Relaxed structures: Cmc21 MoP2(010) on Pm-3m Cu3Au(100)

6 cells of MoP2(010) on 7 of Cu3Au(100), with [20-1] along [012]; the film is strained by +4.1% and −1.2% in the plane and −0.4% along its normal. The learned potential PET-MAD placed the film on the substrate, for up to three pairs of terminations. DFT then relaxed up to 6 Å on each side of the interface, with the rest of the substrate held and the rest of the film rigid, and the same atoms of each slab alone.

The interface (28 Au, 84 Cu, 36 Mo and 72 P atoms), relaxed in r2SCAN+rVV10:
220
Lattice="3.726 7.4519 0 -11.1779 3.726 0 0 0 43.2" pbc="T T F"
Au -7.454 3.723 6.661
Au -3.728 3.723 6.661
Au -0.002 3.723 6.661
Au -7.454 7.449 6.661
Au -3.728 7.449 6.661
Au -0.002 7.449 6.661
Au 3.724 7.449 6.661
Cu -1.863 1.86 6.798
Cu -9.314 5.586 6.798
Cu -5.588 5.586 6.798
Cu -1.863 5.586 6.798
Cu 1.864 5.586 6.798
Cu -5.588 9.312 6.798
Cu -1.863 9.312 6.798
Cu -3.723 1.861 8.519
Cu 0.003 1.861 8.519
Cu -9.315 3.723 8.519
Cu -5.589 3.723 8.519
Cu -1.863 3.723 8.519
Cu -7.449 5.587 8.519
Cu -3.723 5.587 8.519
Cu 0.003 5.587 8.519
Cu -9.315 7.449 8.519
Cu -5.589 7.449 8.519
Cu -1.863 7.449 8.519
Cu 1.863 7.449 8.519
Cu -7.449 9.313 8.519
Cu -3.723 9.313 8.519
Au -0.001 0 10.38
Cu -1.864 1.862 10.369
Au -7.453 3.725 10.38
Au -3.727 3.725 10.38
Au -0.001 3.725 10.38
Cu -9.316 5.588 10.369
Cu -5.59 5.588 10.369
Cu -1.864 5.588 10.369
Cu 1.862 5.588 10.369
Au -7.453 7.452 10.38
Au -3.727 7.452 10.38
Au -0.001 7.451 10.38
Cu -5.59 9.314 10.369
Cu -1.864 9.314 10.369
Cu -3.726 1.863 12.222
Cu 0 1.863 12.222
Cu -9.315 3.726 12.222
Cu -5.589 3.726 12.222
Cu -1.863 3.726 12.222
Cu 1.863 3.726 12.222
Cu -7.452 5.589 12.222
Cu -3.726 5.589 12.222
Cu 0 5.589 12.222
Cu -5.589 7.452 12.222
Cu -1.863 7.452 12.222
Cu 1.863 7.452 12.222
Cu -7.452 9.315 12.222
Cu -3.726 9.315 12.222
Au 0 0 14.085
Cu -5.589 1.863 14.085
Cu -1.863 1.863 14.085
Au -7.452 3.726 14.085
Au -3.726 3.726 14.085
Au 0 3.726 14.085
Cu -9.315 5.589 14.085
Cu -5.589 5.589 14.085
Cu -1.863 5.589 14.085
Cu 1.863 5.589 14.085
Au -7.452 7.452 14.085
Au -3.726 7.452 14.085
Au 0 7.452 14.085
Cu -5.589 9.315 14.085
Cu -3.741 1.851 15.948
Cu 0.011 1.877 15.942
Cu -9.316 3.723 15.916
Cu -1.888 3.722 15.946
Cu 1.86 3.745 15.94
Cu -7.467 5.596 15.914
Cu -3.727 5.571 15.943
Cu -0.007 5.605 15.936
Cu -5.575 7.459 15.919
Cu -7.452 9.334 15.942
Cu -5.576 3.699 15.955
Cu -1.888 7.454 15.953
Cu 1.854 7.469 15.966
Cu -3.741 9.314 15.959
Cu -1.87 1.873 17.737
Cu -5.587 5.572 17.694
Cu -1.904 5.568 17.742
Au -7.415 7.447 17.75
Au -11.124 3.758 17.795
Au -7.492 3.776 17.764
Au -0.015 3.764 17.782
Cu -9.3 5.607 17.804
Cu 1.87 5.633 17.775
Au -3.773 7.431 17.826
Au -0.06 7.441 17.837
Cu -5.609 9.323 17.805
Cu -1.886 9.297 17.781
Au -3.723 3.682 17.879
Cu 1.796 3.756 19.524
Cu 1.841 7.584 19.537
Cu -3.816 9.419 19.542
Cu -7.431 9.256 19.627
Cu 0.161 1.881 19.697
Cu -5.569 3.572 19.66
Cu -1.78 3.749 19.66
Cu -4.173 5.593 19.74
Cu -7.152 5.65 19.662
Cu -1.914 7.254 19.662
Cu -3.869 1.757 19.902
Cu -9.395 3.681 19.888
Cu 0.078 5.63 19.852
Cu -5.546 7.658 19.953
P -1.728 2.005 21.086
P -7.309 3.913 21.123
P -2.359 5.338 21.125
P -7.944 7.184 21.172
P 2.608 6.498 21.286
P -2.97 8.395 21.288
Mo -0.593 3.978 22.266
Mo -6.163 5.851 22.289
Mo -1.198 7.095 22.346
Mo 0.058 0.877 22.359
Mo -5.523 2.747 22.366
Mo -6.79 8.957 22.364
P -3.366 1.643 22.491
P -8.964 3.508 22.492
P -3.969 4.756 22.495
P 0.951 5.928 22.507
P -9.573 6.603 22.507
P -4.63 7.804 22.503
P -0.859 2.289 24.075
P -6.445 4.156 24.083
P -1.476 5.355 24.073
P -7.07 7.223 24.086
P -2.106 8.476 24.12
P -7.704 10.346 24.127
Mo -3.057 3.353 24.307
Mo 1.901 4.584 24.328
Mo -8.648 5.215 24.314
Mo -3.68 6.45 24.323
Mo 1.279 7.691 24.311
Mo -4.304 9.559 24.308
P -4.244 1.464 25.522
P 0.707 2.703 25.514
P -9.833 3.325 25.522
P -4.874 4.569 25.514
P 0.084 5.803 25.511
P -5.498 7.669 25.512
P -1.475 0.509 26.632
P -7.064 2.372 26.632
P -2.096 3.614 26.632
P -7.685 5.477 26.632
P -2.717 6.718 26.632
P -8.306 8.582 26.632
Mo -0.279 2.431 27.807
Mo -5.868 4.294 27.807
Mo -0.9 5.536 27.807
Mo -6.489 7.399 27.807
Mo -1.521 8.641 27.807
Mo -7.11 10.504 27.807
P -3.669 3.216 28.084
P 1.299 4.458 28.084
P -9.258 5.079 28.084
P -4.29 6.321 28.084
P 0.678 7.563 28.084
P -4.911 9.426 28.084
P -0.562 0.733 29.619
P -6.151 2.596 29.619
P -1.183 3.838 29.619
P -6.772 5.701 29.619
P -1.804 6.943 29.619
P -7.393 8.806 29.619
Mo -2.761 1.808 29.895
Mo -8.35 3.671 29.895
Mo -3.382 4.913 29.895
Mo 1.586 6.155 29.895
Mo -8.971 6.776 29.895
Mo -4.003 8.018 29.895
P -4.581 2.994 31.068
P 0.387 4.236 31.068
P -10.17 4.857 31.068
P -5.202 6.099 31.068
P -0.234 7.341 31.068
P -5.823 9.204 31.068
P -1.763 2.082 32.189
P -7.352 3.945 32.189
P -2.384 5.187 32.189
P 2.584 6.429 32.189
P -7.973 7.05 32.189
P -3.005 8.292 32.189
Mo 0.036 0.866 33.37
Mo -5.553 2.729 33.37
Mo -0.585 3.971 33.37
Mo -6.174 5.834 33.37
Mo -1.206 7.076 33.37
Mo -6.795 8.939 33.37
P -3.347 1.645 33.604
P -8.935 3.507 33.604
P -3.967 4.75 33.604
P 1 5.991 33.604
P -9.556 6.612 33.604
P -4.589 7.854 33.604
P -0.856 2.256 35.265
Mo -3.077 3.349 35.321
P -6.444 4.119 35.265
Mo 1.891 4.591 35.321
Mo -8.666 5.212 35.321
P -1.477 5.361 35.265
Mo -3.698 6.454 35.321
P -7.066 7.224 35.265
Mo 1.27 7.696 35.321
P -2.098 8.466 35.265
Mo -4.319 9.559 35.321
P -7.686 10.329 35.265
P -4.152 1.487 36.62
P 0.816 2.729 36.62
P -9.741 3.35 36.62
P -4.773 4.592 36.62
P 0.195 5.834 36.62
P -5.394 7.697 36.62

The strained slab of Cmc21 MoP2(010) alone (36 Mo and 72 P atoms), relaxed in r2SCAN+rVV10:
108
Lattice="3.726 7.4519 0 -11.1779 3.726 0 0 0 28.8" pbc="T T F"
P -1.72 2.145 6.665
P -7.309 4.008 6.665
P -2.341 5.25 6.665
P 2.627 6.492 6.665
P -7.93 7.113 6.665
P -2.962 8.355 6.665
Mo -0.013 0.883 7.886
Mo -5.602 2.746 7.886
Mo -0.634 3.988 7.886
Mo -6.223 5.851 7.886
Mo -1.255 7.093 7.886
Mo -6.844 8.956 7.886
P -3.377 1.672 8.037
P -8.966 3.534 8.037
P -3.998 4.777 8.037
P 0.97 6.019 8.037
P -9.587 6.639 8.037
P -4.619 7.881 8.037
P -0.883 2.304 9.646
P -6.472 4.167 9.646
P -1.504 5.409 9.646
P -7.093 7.271 9.646
P -2.125 8.514 9.646
P -7.714 10.377 9.646
Mo -3.095 3.376 9.862
Mo 1.873 4.617 9.862
Mo -8.684 5.238 9.862
Mo -3.716 6.48 9.862
Mo 1.251 7.723 9.862
Mo -4.337 9.585 9.862
P -4.282 1.49 11.065
P 0.686 2.732 11.065
P -9.871 3.353 11.065
P -4.903 4.595 11.065
P 0.065 5.837 11.065
P -5.524 7.699 11.065
P -1.501 0.536 12.18
P -7.09 2.399 12.18
P -2.122 3.641 12.18
P -7.711 5.504 12.18
P -2.743 6.746 12.18
P -8.332 8.609 12.18
Mo -0.305 2.459 13.355
Mo -5.894 4.322 13.355
Mo -0.926 5.564 13.355
Mo -6.515 7.426 13.355
Mo -1.547 8.668 13.355
Mo -7.136 10.531 13.355
P -3.695 3.243 13.632
P 1.273 4.485 13.632
P -9.284 5.106 13.632
P -4.316 6.348 13.632
P 0.652 7.59 13.632
P -4.937 9.453 13.632
P -0.588 0.76 15.166
P -6.177 2.623 15.166
P -1.209 3.865 15.166
P -6.798 5.728 15.166
P -1.83 6.97 15.166
P -7.419 8.833 15.166
Mo -2.787 1.835 15.443
Mo -8.376 3.698 15.443
Mo -3.408 4.94 15.443
Mo 1.56 6.182 15.443
Mo -8.997 6.803 15.443
Mo -4.029 8.045 15.443
P -4.607 3.022 16.616
P 0.361 4.264 16.616
P -10.196 4.885 16.616
P -5.228 6.127 16.616
P -0.26 7.369 16.616
P -5.849 9.232 16.616
P -1.789 2.109 17.737
P -7.378 3.972 17.737
P -2.41 5.214 17.737
P 2.558 6.456 17.737
P -7.999 7.077 17.737
P -3.031 8.319 17.737
Mo 0.01 0.893 18.917
Mo -5.579 2.756 18.917
Mo -0.611 3.998 18.917
Mo -6.2 5.861 18.917
Mo -1.232 7.103 18.917
Mo -6.821 8.966 18.917
P -3.373 1.672 19.151
P -8.962 3.535 19.151
P -3.994 4.777 19.151
P 0.974 6.019 19.151
P -9.582 6.64 19.151
P -4.615 7.882 19.151
P -0.882 2.283 20.813
P -6.471 4.146 20.813
P -1.503 5.388 20.813
P -7.092 7.251 20.813
P -2.124 8.493 20.813
P -7.713 10.356 20.813
Mo -3.103 3.376 20.868
Mo 1.865 4.618 20.868
Mo -8.692 5.239 20.868
Mo -3.724 6.481 20.868
Mo 1.244 7.723 20.868
Mo -4.345 9.586 20.868
P -4.178 1.514 22.168
P 0.79 2.756 22.168
P -9.767 3.377 22.168
P -4.799 4.619 22.168
P 0.169 5.861 22.168
P -5.42 7.724 22.168

The interface (28 Au, 84 Cu, 36 Mo and 72 P atoms), relaxed in r2SCAN+rVV10:
220
Lattice="3.726 7.4519 0 -11.1779 3.726 0 0 0 43.2" pbc="T T F"
Cu -3.728 1.86 6.515
Cu -0.002 1.86 6.515
Cu -9.317 3.721 6.515
Cu -5.591 3.721 6.515
Cu -1.865 3.721 6.515
Cu 1.861 3.721 6.515
Cu -7.454 5.586 6.515
Cu -3.728 5.586 6.515
Cu -0.002 5.586 6.515
Cu -5.591 7.447 6.515
Cu -1.865 7.447 6.515
Cu 1.861 7.447 6.515
Cu -7.454 9.312 6.515
Cu -3.728 9.312 6.515
Au -0.001 0 8.321
Cu -1.865 1.862 8.312
Au -7.453 3.726 8.321
Au -3.727 3.726 8.321
Au -0.001 3.726 8.321
Cu -9.317 5.588 8.312
Cu -5.591 5.588 8.312
Cu -1.865 5.588 8.312
Cu 1.861 5.588 8.312
Au -7.453 7.452 8.321
Au -3.727 7.452 8.321
Au -0.001 7.452 8.321
Cu -5.591 9.314 8.312
Cu -1.865 9.314 8.312
Cu -3.735 1.862 10.18
Cu -0.009 1.862 10.18
Cu -9.317 3.724 10.18
Cu -5.59 3.724 10.18
Cu -1.865 3.724 10.18
Cu 1.861 3.724 10.18
Cu -7.461 5.588 10.18
Cu -3.735 5.588 10.18
Cu -0.009 5.588 10.18
Cu -5.591 7.45 10.18
Cu -1.865 7.45 10.18
Cu 1.861 7.45 10.18
Cu -7.461 9.314 10.18
Cu -3.735 9.314 10.18
Au 0 0 12.032
Cu -5.589 1.863 12.032
Cu -1.863 1.863 12.032
Au -7.452 3.726 12.032
Au -3.726 3.726 12.032
Au 0 3.726 12.032
Cu -9.315 5.589 12.032
Cu -5.589 5.589 12.032
Cu -1.863 5.589 12.032
Cu 1.863 5.589 12.032
Au -7.452 7.452 12.032
Au -3.726 7.452 12.032
Au 0 7.452 12.032
Cu -5.589 9.315 12.032
Cu -3.726 1.863 13.895
Cu 0 1.863 13.895
Cu -9.315 3.726 13.895
Cu -5.589 3.726 13.895
Cu -1.863 3.726 13.895
Cu 1.863 3.726 13.895
Cu -7.452 5.589 13.895
Cu -3.726 5.589 13.895
Cu 0 5.589 13.895
Cu -5.589 7.452 13.895
Cu -1.863 7.452 13.895
Cu 1.863 7.452 13.895
Cu -7.452 9.315 13.895
Cu -3.726 9.315 13.895
Cu -1.873 1.877 15.72
Au -11.167 3.735 15.746
Au -7.441 3.71 15.746
Au -0.015 3.734 15.73
Cu -9.303 5.582 15.744
Cu 1.867 5.594 15.724
Au -7.439 7.433 15.745
Au -0.022 7.466 15.738
Cu -5.597 1.873 15.808
Au -3.729 3.744 15.765
Cu -5.585 5.588 15.782
Cu -1.879 5.596 15.777
Au -3.726 7.453 15.756
Cu -5.575 9.308 15.754
Cu 1.841 3.713 17.543
Cu 1.828 7.499 17.53
Cu -7.403 9.294 17.54
Cu -3.704 1.903 17.613
Cu -0.009 1.895 17.567
Cu -9.276 3.725 17.608
Cu -1.859 3.729 17.626
Cu -5.586 3.756 17.646
Cu -7.44 5.54 17.617
Cu -0.002 5.606 17.565
Cu -5.565 7.435 17.643
Cu -1.869 7.462 17.624
Cu -3.755 5.609 17.676
Cu -3.778 9.294 17.665
Cu -5.601 1.868 19.335
Cu -1.857 5.622 19.34
Cu 1.876 5.606 19.32
Au 3.646 7.437 19.323
Au -7.579 7.436 19.378
Cu -1.801 1.915 19.488
Au 0.092 3.778 19.484
Cu -9.345 5.537 19.478
Au 0.139 7.486 19.486
Cu -5.608 9.294 19.531
Au -7.497 3.72 19.56
Au -3.635 3.718 19.579
Cu -5.587 5.625 19.591
Au -3.71 7.454 19.638
P 0.041 2.062 21.25
P -5.586 3.992 21.265
P -0.674 5.345 21.289
P -6.225 7.176 21.315
P -1.229 8.444 21.332
P -6.772 10.24 21.371
Mo -3.792 2.793 22.447
Mo 1.145 4.006 22.396
Mo -4.434 5.882 22.405
Mo 0.532 7.127 22.434
Mo -5.026 8.971 22.445
Mo -9.358 4.631 22.452
P -1.624 1.674 22.603
P -2.244 4.76 22.64
P 2.706 5.982 22.59
P -7.834 6.632 22.645
P -2.855 7.841 22.615
P -7.189 3.532 22.656
P 0.899 2.316 24.185
P -4.691 4.186 24.195
P 0.28 5.395 24.185
P -5.311 7.261 24.196
P -0.342 8.512 24.208
P -5.936 10.37 24.212
Mo -0.69 0.268 24.408
Mo -6.268 2.133 24.431
Mo -1.309 3.373 24.429
Mo -6.895 5.245 24.443
Mo -1.927 6.481 24.431
Mo -7.524 8.346 24.428
P -2.49 1.486 25.628
P -8.083 3.35 25.634
P -3.118 4.596 25.63
P 1.845 5.837 25.62
P -8.714 6.462 25.629
P -3.74 7.697 25.626
P -5.303 2.402 26.742
P -0.335 3.644 26.742
P -10.892 4.265 26.742
P -5.924 5.507 26.742
P -0.956 6.749 26.742
P -6.545 8.612 26.742
Mo -3.486 1.22 27.917
Mo -9.074 3.083 27.917
Mo -4.107 4.325 27.917
Mo 0.861 5.567 27.917
Mo -9.695 6.188 27.917
Mo -4.728 7.43 27.917
P -1.908 3.247 28.194
P -7.497 5.11 28.194
P -2.529 6.352 28.194
P 2.439 7.594 28.194
P -8.118 8.215 28.194
P -3.15 9.457 28.194
P -4.39 2.627 29.728
P 0.578 3.869 29.728
P -9.979 4.49 29.728
P -5.011 5.732 29.728
P -0.043 6.974 29.728
P -5.632 8.837 29.728
Mo -1 1.839 30.005
Mo -6.589 3.702 30.005
Mo -1.621 4.944 30.005
Mo -7.21 6.807 30.005
Mo -2.242 8.049 30.005
Mo -7.831 9.912 30.005
P -2.82 3.025 31.178
P -8.409 4.888 31.178
P -3.441 6.13 31.178
P 1.527 7.372 31.178
P -9.03 7.993 31.178
P -4.062 9.235 31.178
P -0.002 2.113 32.299
P -5.591 3.976 32.299
P -0.623 5.218 32.299
P -6.212 7.081 32.299
P -1.244 8.322 32.299
P -6.833 10.185 32.299
Mo -3.792 2.76 33.48
Mo 1.176 4.002 33.48
Mo -9.381 4.623 33.48
Mo -4.413 5.865 33.48
Mo 0.555 7.107 33.48
Mo -5.034 8.97 33.48
P -1.585 1.675 33.713
P -7.174 3.538 33.713
P -2.206 4.78 33.713
P 2.762 6.022 33.713
P -7.795 6.643 33.713
P -2.827 7.885 33.713
Mo -0.695 0.275 35.43
Mo -6.284 2.138 35.43
P 0.905 2.287 35.375
Mo -1.316 3.379 35.43
P -4.683 4.15 35.375
Mo -6.905 5.242 35.43
P 0.285 5.392 35.375
Mo -1.937 6.484 35.43
P -5.304 7.255 35.375
Mo -7.526 8.347 35.43
P -0.336 8.497 35.375
P -5.925 10.36 35.375
P -2.391 1.518 36.73
P -7.98 3.381 36.73
P -3.012 4.623 36.73
P 1.956 5.865 36.73
P -8.601 6.486 36.73
P -3.633 7.728 36.73
